Relaxed structures from a DFT study of interstitial H in amorphous In-Ga-Zn oxide (In:Ga:Zn = 2:3:1)

They can include metastable forms and reference structures, such as a clean host or a free molecule. Learned potentials proposed many of the starting structures, and made any amorphous part.

A periodic cell (Ga36HIn24O102Zn12, charge +1), relaxed in r2SCAN:
175
Lattice="13.0269 0 0 0 13.0269 0 0 0 13.0269" pbc="T T T"
O 9.522 1.764 0.047
Ga 3.844 9.58 -0.001
O 0.787 0.632 0.083
O 6.544 6.319 0.133
O 3.365 0 0.241
Ga 9.497 8.75 0.234
O 11.18 9.627 0.395
O 3.228 7.896 0.475
Ga 9.957 0.104 0.605
Ga 1.814 12.045 0.833
O 8.437 12.136 0.882
O 5.124 10.484 0.959
In 4.436 3.85 1.122
O 6.076 2.415 1.244
In 9.959 3.428 1.314
Zn 6.678 9.231 1.267
O 12.025 2.915 1.432
O 2.575 2.979 1.413
Ga 12.628 4.769 1.423
O 0.591 6.381 1.372
Ga 4.536 12.221 1.424
O 0.219 11.795 1.793
In 12.675 0.948 1.905
Ga 6.624 6.215 1.968
O 9.325 8.161 1.955
O 10.868 5.181 2.186
Zn 3.879 7.366 2.202
In 12.327 9.993 2.171
O 10.73 0.332 2.273
O 2.981 11.661 2.297
O 5.972 12.913 2.333
O 5.878 7.869 2.429
O 8.211 5.525 2.508
Ga 7.537 11.883 2.494
O 8.586 2.522 2.703
O 5.388 4.965 2.655
Ga 6.769 1.621 2.791
Ga 9.754 6.543 2.86
Ga 1.78 3.033 3.047
O 2.913 5.927 3.015
O 0.908 8.991 2.97
O 7.455 10.104 2.975
O 0.528 4.373 3.172
O 1.075 1.341 3.34
In 1.065 6.874 3.372
O 10.733 10.272 3.484
Ga 9.109 9.335 3.662
In 2.595 10.22 3.659
O 8.023 0.02 3.813
O 3.608 8.435 3.832
In 9.794 1.181 4.023
Ga 4.103 4.994 4.033
O 12.155 6.603 4.035
Zn 5.585 9.198 4.03
In 7.934 4.062 4.089
O 6.196 2.681 4.19
O 3.205 3.369 4.252
In 11.816 4.522 4.323
O 9.535 7.646 4.374
O 11.294 2.463 4.672
O 4.661 10.796 4.658
O 9.804 4.854 4.865
O 1.478 11.166 5.033
In 1.159 0.181 5.087
Zn 11.465 7.926 5.132
Zn 11.244 11.184 5.11
O 3.321 0.482 5.221
O 7.175 5.513 5.296
O 8.676 10.136 5.427
O 8.55 2.339 5.542
O 1.614 7.138 5.543
O 4.334 5.87 5.638
Ga 3.427 7.689 5.571
Ga 4.606 12.301 5.643
Ga 3.181 2.241 5.71
O 9.964 12.711 5.704
O 5.316 8.268 5.88
In 7.971 12.111 5.9
O 12.45 12.541 5.93
Zn 9.026 6.338 5.98
O 6.175 0.141 6.057
O 12.014 9.569 6.061
O 1.4 2.021 6.185
In 6.589 2.19 6.211
Ga 6.225 6.651 6.312
In 10.215 3.234 6.402
O 12.179 4.383 6.614
O 2.967 9.196 6.659
In 1.005 10.005 6.676
O 10.724 7.158 6.785
O 4.539 2.69 6.887
Ga 7.982 9.28 6.943
O 2.001 4.545 7.037
O 7.766 7.515 6.978
Ga 11.18 0.142 7.073
Ga 0.592 3.349 7.149
Ga 4.748 9.716 7.101
O 6.545 10.43 7.147
Ga 1.482 6.313 7.181
O 4.273 11.61 7.44
In 4.046 4.833 7.627
O 10.968 1.798 7.744
O 9.431 4.717 7.722
O 5.897 5.764 7.92
In 11.086 8.876 7.908
O 3.101 6.737 8.015
O 1.285 11.653 7.994
O 8.133 12.643 8.047
O 7.088 2.79 8.18
In 11.286 5.749 8.201
O 9.206 9.655 8.31
O 0.203 6.75 8.386
Zn 6.192 11.911 8.469
O 11.248 11.925 8.515
Ga 2.955 12.099 8.642
O 2.906 0.953 8.711
Ga 4.528 1.924 8.705
O 12.953 9.48 8.666
O 4.821 8.951 8.844
O 0.388 2.861 8.905
Ga 8.226 4.061 8.925
Ga 12.924 11.522 9.223
O 5.623 0.609 9.256
O 4.161 3.595 9.317
In 9.324 11.488 9.372
In 7.651 1.18 9.535
Zn 11.199 2.568 9.493
Ga 3.595 7.714 9.478
Ga 6.393 6.407 9.559
O 10.794 7.463 9.575
Ga 1.456 1.566 9.656
Ga 0.376 7.98 9.774
O 9.239 2.732 9.88
O 11.506 4.702 9.976
O 0.376 0.139 10.138
O 7.233 7.974 10.072
O 7.625 5.221 10.22
Zn 9.151 8.353 10.236
O 6.775 10.925 10.176
O 2.132 8.547 10.289
Ga 5.976 9.313 10.278
O 3.12 11.369 10.267
O 4.67 6.425 10.372
O 8.698 12.857 10.83
O 1.724 5.416 10.926
O 9.983 10.147 10.916
In 0.194 3.914 11.012
Ga 1.89 10.309 11.012
O 0.03 10.705 10.962
In 3.46 4.262 11.107
O 1.888 2.559 11.169
O 11.889 2.225 11.258
O 7.152 2.297 11.354
In 11.244 6.295 11.444
O 12.947 7.583 11.495
Ga 12.553 0.623 11.74
Ga 8.898 2.793 11.704
O 4.865 8.865 11.665
H 5.143 12.653 11.829
Ga 11.449 10.634 11.912
In 7.599 11.535 12.036
Zn 8.079 5.831 12.125
O 9.513 7.3 12.079
O 4.363 2.68 12.269
Zn 4.864 6.902 12.346
O 11.257 12.449 12.42
O 5.891 12.884 12.406
Ga 5.924 1.757 12.549
O 9.256 4.371 12.567
O 12.38 4.969 12.604
In 1.579 6.639 12.636
O 2.205 10.439 12.82
Zn 2.559 1.733 12.878
O 3.71 5.361 12.882
O 7.883 9.59 12.861

A periodic cell (Ga36HIn24O102Zn12, charge +1), relaxed in HSE06:
175
Lattice="13.0269 0 0 0 13.0269 0 0 0 13.0269" pbc="T T T"
O 9.555 1.76 0.047
O 0.77 0.601 0.115
O 6.605 6.457 0.148
Ga 9.491 8.731 0.225
O 3.346 12.974 0.303
O 3.227 7.851 0.427
O 11.171 9.62 0.352
Ga 9.964 0.106 0.62
Ga 1.809 12.001 0.863
O 8.441 12.146 0.867
O 5.082 10.416 0.978
In 4.487 3.775 1.134
O 6.096 2.333 1.267
In 9.963 3.421 1.314
Zn 6.668 9.21 1.252
O 12.026 2.912 1.43
O 2.606 2.967 1.432
Ga 12.6 4.766 1.411
O 0.608 6.338 1.353
Ga 4.523 12.149 1.455
O 0.231 11.76 1.838
In 12.677 0.95 1.921
O 9.365 8.158 1.947
Ga 6.605 6.223 1.967
In 12.249 9.996 2.131
O 10.855 5.175 2.197
Zn 3.872 7.392 2.194
O 10.743 0.336 2.283
O 2.975 11.582 2.34
O 5.943 12.847 2.363
O 8.184 5.555 2.544
O 5.853 7.87 2.451
Ga 7.542 11.876 2.471
O 5.377 4.961 2.642
O 8.614 2.546 2.712
Ga 6.794 1.571 2.839
Ga 9.743 6.542 2.857
O 0.782 8.929 2.935
O 7.47 10.105 2.95
Ga 1.784 3.033 3.047
O 2.919 5.965 3.031
O 0.52 4.362 3.166
O 1.067 1.346 3.349
In 1.043 6.811 3.365
O 10.714 10.291 3.474
In 2.376 10.146 3.6
Ga 9.103 9.342 3.663
O 8.007 0.072 3.753
O 3.568 8.505 3.819
In 9.791 1.197 4.027
Ga 4.1 5.002 4.026
Zn 5.545 9.202 4.022
In 7.946 4.063 4.087
O 12.165 6.567 4.059
O 6.219 2.678 4.196
O 3.197 3.382 4.255
In 11.811 4.505 4.325
O 9.549 7.657 4.363
O 11.286 2.467 4.681
O 9.812 4.852 4.873
O 4.776 10.717 4.995
In 1.167 0.196 5.097
Zn 11.471 7.914 5.128
O 1.486 11.181 5.053
Zn 11.242 11.185 5.111
O 3.33 0.506 5.207
O 7.184 5.461 5.342
O 8.665 10.153 5.411
O 8.56 2.352 5.545
O 1.628 7.114 5.517
O 4.328 5.858 5.634
Ga 3.424 7.698 5.562
Ga 3.187 2.263 5.718
Ga 4.617 12.367 5.696
O 9.94 12.716 5.692
O 5.307 8.231 5.846
In 7.954 12.109 5.924
O 12.435 12.58 5.896
O 6.204 0.194 6.031
Zn 9.027 6.34 5.974
O 12.036 9.571 6.048
O 1.413 2.023 6.198
In 6.605 2.232 6.224
Ga 6.222 6.639 6.297
In 10.213 3.244 6.406
O 12.191 4.373 6.619
O 2.945 9.191 6.658
In 1.017 10.022 6.697
O 10.735 7.156 6.786
O 4.539 2.699 6.905
O 7.761 7.531 6.935
Ga 7.987 9.291 6.934
Ga 4.76 9.815 6.925
Ga 11.168 0.165 7.05
O 2.01 4.541 7.057
Ga 0.601 3.347 7.167
Ga 1.494 6.309 7.159
O 6.589 10.467 7.159
O 4.285 11.684 7.487
O 10.955 1.808 7.744
O 9.464 4.71 7.749
In 4.046 4.851 7.654
O 5.896 5.768 7.909
In 11.098 8.873 7.884
O 3.097 6.743 8.002
O 1.289 11.666 8.005
O 8.136 12.666 8.049
O 7.12 2.805 8.184
In 11.31 5.75 8.188
O 9.239 9.675 8.273
O 0.22 6.755 8.367
Zn 6.184 11.916 8.501
O 11.253 11.954 8.497
O 12.948 9.492 8.642
Ga 4.515 1.94 8.72
Ga 2.953 12.121 8.672
O 2.897 0.973 8.751
O 4.819 9.035 8.755
O 0.39 2.865 8.919
Ga 8.244 4.072 8.943
Ga 12.917 11.548 9.215
O 5.632 0.644 9.256
O 4.148 3.609 9.341
In 9.332 11.506 9.336
Ga 3.625 7.789 9.402
In 7.653 1.19 9.533
Zn 11.189 2.583 9.501
Ga 6.401 6.431 9.532
O 10.812 7.479 9.556
Ga 1.441 1.575 9.684
Ga 0.398 8 9.734
O 9.228 2.744 9.917
O 11.535 4.725 9.97
O 7.238 8.008 10.01
O 0.37 0.141 10.156
O 7.621 5.245 10.213
Zn 9.156 8.371 10.21
O 2.14 8.581 10.24
Ga 5.958 9.328 10.207
O 6.772 10.933 10.182
O 4.686 6.508 10.318
O 3.084 11.409 10.302
O 8.703 12.85 10.804
O 9.967 10.175 10.886
O 0.01 10.703 10.939
O 1.735 5.362 11.046
Ga 1.869 10.316 11.009
In 0.174 3.913 11.057
O 1.863 2.546 11.21
In 3.453 4.182 11.162
O 11.906 2.22 11.256
O 7.137 2.243 11.378
In 11.267 6.333 11.403
O 12.978 7.59 11.457
O 4.867 8.89 11.619
Ga 8.859 2.776 11.734
Ga 12.553 0.622 11.757
H 5.168 12.581 11.822
Ga 11.427 10.646 11.883
O 9.534 7.306 12.05
In 7.638 11.52 12.012
Zn 8.087 5.845 12.121
O 4.355 2.574 12.292
Zn 4.905 6.888 12.287
O 11.261 12.445 12.434
O 5.896 12.812 12.417
Ga 5.922 1.676 12.571
O 9.165 4.34 12.621
O 12.292 4.976 12.604
In 1.557 6.689 12.627
O 2.188 10.405 12.82
Zn 2.558 1.689 12.916
O 3.903 5.279 12.857
O 7.901 9.601 12.87
Ga 3.836 9.547 12.981

A periodic cell (Ga36HIn24O102Zn12, charge +1), relaxed in r2SCAN:
175
Lattice="13.0269 0 0 0 13.0269 0 0 0 13.0269" pbc="T T T"
O 9.507 1.71 0.022
O 0.778 0.559 0.051
O 6.527 6.317 0.127
Ga 9.559 8.774 0.21
Ga 3.851 9.736 0.251
O 11.255 9.639 0.408
Ga 9.952 0.041 0.58
O 3.143 8.036 0.603
O 5.545 10.66 0.593
O 3.257 0.235 0.773
Ga 1.909 11.988 0.852
O 8.455 12.083 0.96
In 4.34 3.961 1.117
Ga 4.82 12.368 1.128
O 6.01 2.585 1.224
Zn 6.802 9.208 1.243
In 9.971 3.373 1.3
O 12.04 2.9 1.427
O 2.447 3.14 1.363
Ga 12.614 4.765 1.407
O 0.559 6.38 1.351
O 3.354 10.945 1.817
In 12.721 0.934 1.869
O 9.353 8.177 1.93
Ga 6.622 6.231 1.965
O 0.433 11.782 1.971
O 10.777 0.309 2.23
O 10.843 5.144 2.184
Zn 3.865 7.358 2.225
In 12.359 10.017 2.203
O 5.881 7.906 2.387
O 6.029 12.993 2.441
O 8.202 5.541 2.522
Ga 7.553 11.889 2.572
Ga 6.687 1.747 2.708
O 8.55 2.481 2.692
O 5.359 5.019 2.655
Ga 9.765 6.555 2.828
Ga 1.755 3.075 3.042
O 2.882 5.906 3.005
O 0.895 8.973 3.018
O 7.468 10.081 2.996
O 0.497 4.404 3.191
O 1.089 1.368 3.324
In 1.032 6.853 3.363
O 10.747 10.279 3.5
In 2.635 10.196 3.575
Ga 9.117 9.344 3.679
O 3.623 8.399 3.867
O 8.174 12.879 3.94
In 9.809 1.15 4
Ga 4.088 5.009 4.036
O 12.097 6.615 3.993
Zn 5.595 9.181 4.025
In 7.942 4.064 4.098
O 6.194 2.707 4.205
O 3.207 3.372 4.222
In 11.784 4.524 4.318
O 9.516 7.643 4.358
O 4.678 10.823 4.516
O 11.285 2.446 4.654
O 9.79 4.831 4.897
In 1.182 0.182 5.047
O 1.59 11.18 4.981
O 3.361 0.497 5.15
Zn 11.456 7.93 5.126
Zn 11.251 11.183 5.136
O 7.174 5.538 5.288
O 8.553 2.304 5.538
O 1.585 7.126 5.534
O 8.704 10.108 5.486
Ga 4.627 12.285 5.544
O 4.328 5.873 5.639
Ga 3.408 7.675 5.585
Ga 3.188 2.242 5.678
O 10.063 12.72 5.764
O 5.318 8.274 5.899
In 8.08 12.102 5.935
Zn 9.014 6.353 5.959
O 12.543 12.481 5.974
O 6.203 0.075 6.129
O 12.017 9.563 6.058
O 1.413 1.999 6.17
In 6.599 2.155 6.211
Ga 6.226 6.658 6.324
In 10.214 3.201 6.401
O 12.178 4.376 6.592
In 1.01 10.016 6.614
O 2.955 9.173 6.674
O 10.711 7.155 6.775
O 4.545 2.688 6.861
O 1.994 4.523 6.979
O 7.77 7.498 7.025
Ga 7.976 9.266 6.993
Ga 11.281 0.15 7.1
Ga 0.586 3.328 7.129
Ga 1.441 6.279 7.159
Ga 4.73 9.675 7.152
O 6.521 10.376 7.235
O 4.243 11.592 7.328
In 4.037 4.818 7.593
O 11.044 1.812 7.745
O 9.432 4.661 7.741
O 5.877 5.77 7.926
In 11.065 8.863 7.918
O 3.066 6.691 7.993
O 1.305 11.608 7.985
O 8.16 12.605 8.099
O 7.073 2.757 8.194
In 11.266 5.729 8.188
Zn 6.151 12.051 8.197
O 0.184 6.724 8.385
O 9.192 9.667 8.357
O 12.934 9.464 8.645
O 11.278 11.951 8.551
Ga 2.969 12.129 8.557
O 2.894 0.97 8.671
Ga 4.512 1.95 8.684
O 0.416 2.886 8.897
Ga 8.214 4.025 8.941
O 4.778 8.873 8.865
O 5.585 0.602 9.194
Ga 12.951 11.486 9.216
O 4.129 3.608 9.303
In 9.403 11.493 9.449
Zn 11.184 2.59 9.503
Ga 6.402 6.432 9.55
Ga 3.549 7.628 9.466
In 7.599 1.131 9.588
Ga 1.458 1.579 9.649
O 10.763 7.419 9.558
Ga 0.359 7.977 9.761
O 9.214 2.667 9.898
O 11.494 4.674 9.965
O 0.413 0.124 10.11
O 7.192 8.05 10.091
O 3.272 11.33 10.133
O 7.655 5.261 10.199
O 2.123 8.523 10.244
Zn 9.151 8.348 10.265
O 4.679 6.413 10.385
Ga 5.818 9.238 10.368
O 6.109 11.072 10.364
H 5.199 11.431 10.511
O 10.158 10.07 10.838
O 1.692 5.448 10.932
Ga 2.012 10.299 10.903
O 0.125 10.685 10.93
O 8.46 12.663 10.885
In 0.188 3.912 11.018
In 3.444 4.332 11.09
O 11.9 2.198 11.244
O 1.874 2.561 11.172
O 7.094 2.328 11.33
In 11.25 6.29 11.424
O 12.936 7.595 11.489
Ga 12.565 0.591 11.704
Ga 8.845 2.773 11.719
O 4.724 8.86 11.769
Ga 11.554 10.589 11.891
Zn 8.078 5.829 12.141
O 9.526 7.29 12.083
O 4.298 2.791 12.281
In 7.262 11.585 12.261
Zn 4.841 6.981 12.386
O 11.264 12.408 12.377
Ga 5.85 1.834 12.544
O 5.793 0.028 12.639
O 9.203 4.334 12.594
O 12.312 4.933 12.597
In 1.606 6.704 12.655
O 2.278 10.579 12.656
O 7.959 9.586 12.772
Zn 2.497 1.794 12.915
O 3.64 5.491 12.878

A periodic cell (Ga36HIn24O102Zn12, charge +1), relaxed in HSE06:
175
Lattice="13.0269 0 0 0 13.0269 0 0 0 13.0269" pbc="T T T"
O 9.515 1.71 0.023
O 0.771 0.567 0.065
O 6.541 6.34 0.139
Ga 9.559 8.773 0.206
Ga 3.843 9.719 0.247
O 11.253 9.643 0.395
Ga 9.964 0.049 0.586
O 3.143 8.011 0.591
O 5.525 10.651 0.601
O 3.261 0.199 0.769
Ga 1.913 11.96 0.86
O 8.463 12.098 0.946
In 4.345 3.945 1.11
Ga 4.833 12.357 1.124
O 6.007 2.581 1.218
In 9.965 3.372 1.299
O 0.562 6.361 1.349
Zn 6.804 9.226 1.252
O 12.021 2.9 1.426
O 2.474 3.115 1.387
Ga 12.588 4.767 1.413
O 3.328 10.91 1.82
In 12.721 0.942 1.869
O 9.357 8.175 1.921
O 0.42 11.773 1.947
Ga 6.603 6.235 1.972
O 10.786 0.323 2.233
O 10.823 5.149 2.194
Zn 3.856 7.361 2.232
In 12.354 10.019 2.186
O 5.875 7.914 2.397
O 6.046 13 2.428
O 5.318 5.035 2.641
O 8.175 5.553 2.551
Ga 7.572 11.904 2.561
Ga 6.691 1.759 2.706
O 8.551 2.496 2.695
Ga 9.738 6.557 2.818
Ga 1.749 3.07 3.047
O 2.859 5.924 3.025
O 0.874 8.97 3.008
O 7.501 10.101 2.978
O 0.475 4.378 3.179
O 1.074 1.364 3.331
In 1.023 6.861 3.358
O 10.767 10.276 3.499
In 2.612 10.19 3.577
Ga 9.13 9.358 3.674
O 3.603 8.406 3.873
O 8.189 12.892 3.931
In 9.81 1.167 3.996
Ga 4.064 5.015 4.038
O 12.127 6.594 4.024
Zn 5.563 9.178 4.031
In 7.951 4.067 4.116
O 6.212 2.707 4.21
O 3.196 3.376 4.23
In 11.784 4.527 4.328
O 9.537 7.655 4.344
O 4.667 10.832 4.504
O 11.265 2.463 4.655
O 9.793 4.832 4.908
O 1.579 11.184 4.974
In 1.192 0.189 5.053
Zn 11.465 7.922 5.131
Zn 11.276 11.185 5.138
O 3.364 0.5 5.162
O 7.177 5.538 5.295
O 8.552 2.315 5.541
O 1.593 7.117 5.542
O 8.688 10.125 5.476
Ga 4.628 12.282 5.543
O 4.324 5.87 5.64
Ga 3.401 7.675 5.588
Ga 3.195 2.246 5.682
O 10.076 12.722 5.752
Zn 9.016 6.371 5.946
O 5.301 8.27 5.903
In 8.1 12.118 5.917
O 12.552 12.505 5.972
O 6.213 0.07 6.11
O 12.037 9.562 6.064
O 1.424 2.005 6.171
In 6.605 2.146 6.213
Ga 6.225 6.661 6.32
In 10.212 3.206 6.403
O 12.187 4.369 6.597
In 1.017 10.031 6.616
O 2.947 9.176 6.676
O 10.717 7.154 6.784
O 4.551 2.687 6.866
O 2.002 4.523 7.003
O 7.766 7.519 6.994
Ga 7.974 9.283 6.986
Ga 11.283 0.161 7.092
Ga 0.596 3.328 7.136
Ga 1.45 6.278 7.163
Ga 4.723 9.672 7.16
O 6.508 10.367 7.239
O 4.238 11.595 7.324
In 4.041 4.827 7.603
O 11.029 1.816 7.74
O 9.46 4.646 7.763
O 5.871 5.786 7.923
In 11.073 8.855 7.913
O 3.068 6.688 8.003
O 1.305 11.601 7.994
O 8.164 12.603 8.079
O 7.103 2.751 8.182
In 11.279 5.728 8.187
Zn 6.156 12.061 8.168
O 9.211 9.676 8.332
O 0.19 6.728 8.382
O 12.922 9.467 8.646
O 11.281 11.973 8.551
Ga 2.968 12.131 8.559
O 2.891 0.969 8.691
Ga 4.5 1.952 8.683
O 0.414 2.875 8.896
Ga 8.228 4.018 8.949
O 4.773 8.883 8.873
O 5.596 0.615 9.165
Ga 12.945 11.489 9.216
O 4.127 3.611 9.307
In 9.407 11.495 9.423
Zn 11.179 2.599 9.499
Ga 6.402 6.432 9.548
Ga 3.554 7.635 9.465
In 7.6 1.129 9.575
O 10.775 7.424 9.553
Ga 1.448 1.578 9.66
Ga 0.364 7.985 9.752
O 9.208 2.663 9.916
O 11.512 4.691 9.967
O 0.418 0.117 10.122
O 7.193 8.051 10.08
O 3.262 11.333 10.131
O 7.65 5.257 10.192
O 2.123 8.533 10.223
Zn 9.16 8.354 10.262
O 4.685 6.426 10.377
Ga 5.818 9.231 10.374
O 6.109 11.059 10.386
H 5.204 11.42 10.521
O 10.156 10.088 10.821
O 8.448 12.648 10.848
Ga 2.007 10.3 10.897
O 0.119 10.684 10.925
In 0.172 3.907 11.042
O 1.686 5.416 10.98
In 3.424 4.295 11.099
O 11.915 2.192 11.232
O 1.862 2.558 11.181
O 7.089 2.298 11.327
In 11.275 6.312 11.412
O 12.962 7.585 11.48
Ga 12.572 0.591 11.711
Ga 8.825 2.761 11.731
O 4.73 8.85 11.775
Ga 11.545 10.599 11.882
Zn 8.083 5.832 12.141
O 9.546 7.291 12.075
O 4.291 2.763 12.282
In 7.279 11.589 12.251
Zn 4.849 6.961 12.375
O 11.268 12.413 12.38
Ga 5.845 1.818 12.543
O 5.809 0.015 12.645
O 9.153 4.311 12.624
O 12.276 4.935 12.602
O 2.279 10.568 12.648
In 1.61 6.691 12.668
O 7.97 9.602 12.777
Zn 2.496 1.775 12.931
O 3.663 5.46 12.865

A periodic cell (Ga36HIn24O102Zn12, charge -1), relaxed in r2SCAN:
175
Lattice="13.0269 0 0 0 13.0269 0 0 0 13.0269" pbc="T T T"
O 0.725 0.592 0.086
O 9.529 1.722 0.058
O 6.508 6.02 0.083
Ga 3.526 9.814 0.138
Ga 9.548 8.768 0.238
O 11.255 9.643 0.417
O 3.068 8.056 0.46
Ga 9.948 0.049 0.634
O 3.211 0.186 0.721
Zn 6.497 9.075 0.763
Ga 1.804 12.017 0.848
O 8.502 12.068 0.971
In 4.385 3.978 1.084
O 6.083 10.963 1.088
Ga 4.83 12.378 1.054
O 6.062 2.653 1.171
In 9.955 3.383 1.324
O 12.039 2.932 1.423
O 2.501 3.128 1.38
Ga 12.615 4.786 1.41
O 0.549 6.406 1.358
O 3.364 10.893 1.734
In 12.704 0.982 1.941
Ga 6.612 6.194 1.91
O 9.377 8.166 1.946
Zn 3.848 7.44 2.131
O 0.435 11.855 2.106
O 10.848 5.164 2.196
O 5.833 7.865 2.154
In 12.381 10.054 2.197
O 10.781 0.336 2.271
Ga 7.308 11.748 2.441
O 5.91 0.103 2.456
O 8.194 5.529 2.51
Ga 6.639 1.78 2.692
O 8.522 2.487 2.695
O 5.354 5.01 2.667
Ga 9.736 6.555 2.827
Ga 1.779 3.089 3.045
O 2.9 5.993 2.993
O 0.935 9.006 3.005
O 0.51 4.409 3.181
O 7.41 9.999 3.256
O 1.107 1.397 3.368
In 1.038 6.892 3.362
O 10.755 10.226 3.495
In 2.675 10.257 3.566
Ga 9.093 9.336 3.705
O 3.732 8.467 3.822
O 8.114 12.715 3.841
In 9.694 1.081 3.992
Ga 4.082 5.055 4.025
Zn 5.673 9.303 3.951
In 7.926 4.07 4.101
O 12.153 6.597 4.068
O 6.173 2.755 4.2
O 3.196 3.417 4.251
In 11.78 4.509 4.3
O 9.524 7.624 4.368
O 4.624 10.879 4.542
O 11.21 2.44 4.586
O 9.784 4.84 4.886
O 1.584 11.176 4.99
In 1.139 0.176 5.091
Zn 11.436 7.947 5.121
Zn 11.128 11.16 5.147
O 3.306 0.492 5.242
O 7.169 5.562 5.277
O 8.521 2.315 5.522
O 1.642 7.218 5.532
Ga 3.472 7.759 5.548
O 4.324 5.909 5.636
O 8.878 10.104 5.589
Ga 4.601 12.298 5.635
Ga 3.16 2.258 5.689
O 9.942 12.743 5.758
O 5.327 8.304 5.94
In 7.963 12.041 5.891
O 12.428 12.514 5.892
Zn 9.02 6.355 5.963
O 6.172 0.119 6.059
O 12.015 9.574 6.05
O 1.382 2.031 6.182
In 6.57 2.155 6.199
Ga 6.225 6.676 6.322
In 10.207 3.186 6.366
O 12.161 4.368 6.581
In 1.019 9.992 6.607
O 2.997 9.199 6.728
O 10.711 7.181 6.788
O 4.52 2.701 6.871
O 1.994 4.57 6.968
O 7.772 7.5 7.015
Ga 8.015 9.264 7.018
Ga 11.179 0.125 7.077
Ga 0.586 3.369 7.139
Ga 1.495 6.343 7.143
Ga 4.771 9.688 7.231
O 6.557 10.409 7.178
O 4.272 11.594 7.447
In 4.036 4.831 7.596
O 11.046 1.806 7.718
O 9.444 4.664 7.715
O 5.875 5.77 7.92
In 11.082 8.908 7.917
O 1.227 11.702 7.883
O 3.094 6.724 8.036
O 8.107 12.598 8.101
O 7.081 2.772 8.166
In 11.273 5.745 8.174
O 0.216 6.688 8.376
O 9.195 9.622 8.409
O 11.192 11.903 8.502
O 13.016 9.424 8.579
Zn 6.188 11.862 8.56
Ga 2.898 12.104 8.576
O 2.873 0.961 8.682
Ga 4.498 1.927 8.691
O 0.421 2.903 8.904
Ga 8.234 4.017 8.919
O 4.818 8.993 9.026
Ga 12.894 11.557 9.146
O 5.594 0.614 9.215
O 4.11 3.601 9.299
Zn 11.193 2.581 9.473
Ga 3.574 7.704 9.485
In 9.251 11.464 9.497
In 7.609 1.153 9.559
Ga 6.403 6.397 9.556
O 10.811 7.439 9.559
Ga 1.442 1.57 9.656
Ga 0.374 7.956 9.739
O 9.241 2.68 9.87
O 11.492 4.683 9.95
O 0.326 0.162 10.1
O 7.259 7.943 10.059
O 7.642 5.203 10.189
O 2.932 11.396 10.206
Zn 9.17 8.355 10.278
O 2.128 8.526 10.333
O 6.752 10.907 10.271
O 4.669 6.44 10.387
Ga 6.035 9.26 10.496
O 12.958 10.684 10.805
O 1.68 5.435 10.909
O 10.091 10.086 10.864
O 8.596 12.851 10.923
In 0.178 3.911 11.006
Ga 1.767 10.32 10.999
In 3.425 4.326 11.085
O 11.865 2.225 11.246
O 1.853 2.546 11.185
O 7.13 2.379 11.313
In 11.24 6.283 11.418
O 12.924 7.593 11.463
Ga 12.518 0.618 11.729
Ga 8.904 2.736 11.704
Ga 11.474 10.62 11.906
Zn 8.111 5.766 12.108
O 9.533 7.26 12.104
O 5.282 8.773 12.116
In 7.35 11.649 12.239
O 4.297 2.788 12.257
H 4.143 10.94 12.28
Zn 4.887 6.894 12.376
O 11.266 12.425 12.432
Ga 5.88 1.859 12.508
O 5.794 0.056 12.574
O 9.3 4.317 12.554
O 12.367 4.969 12.592
In 1.554 6.71 12.621
O 8.012 9.57 12.702
O 1.671 10.452 12.816
Zn 2.508 1.789 12.92
O 3.608 5.491 12.874
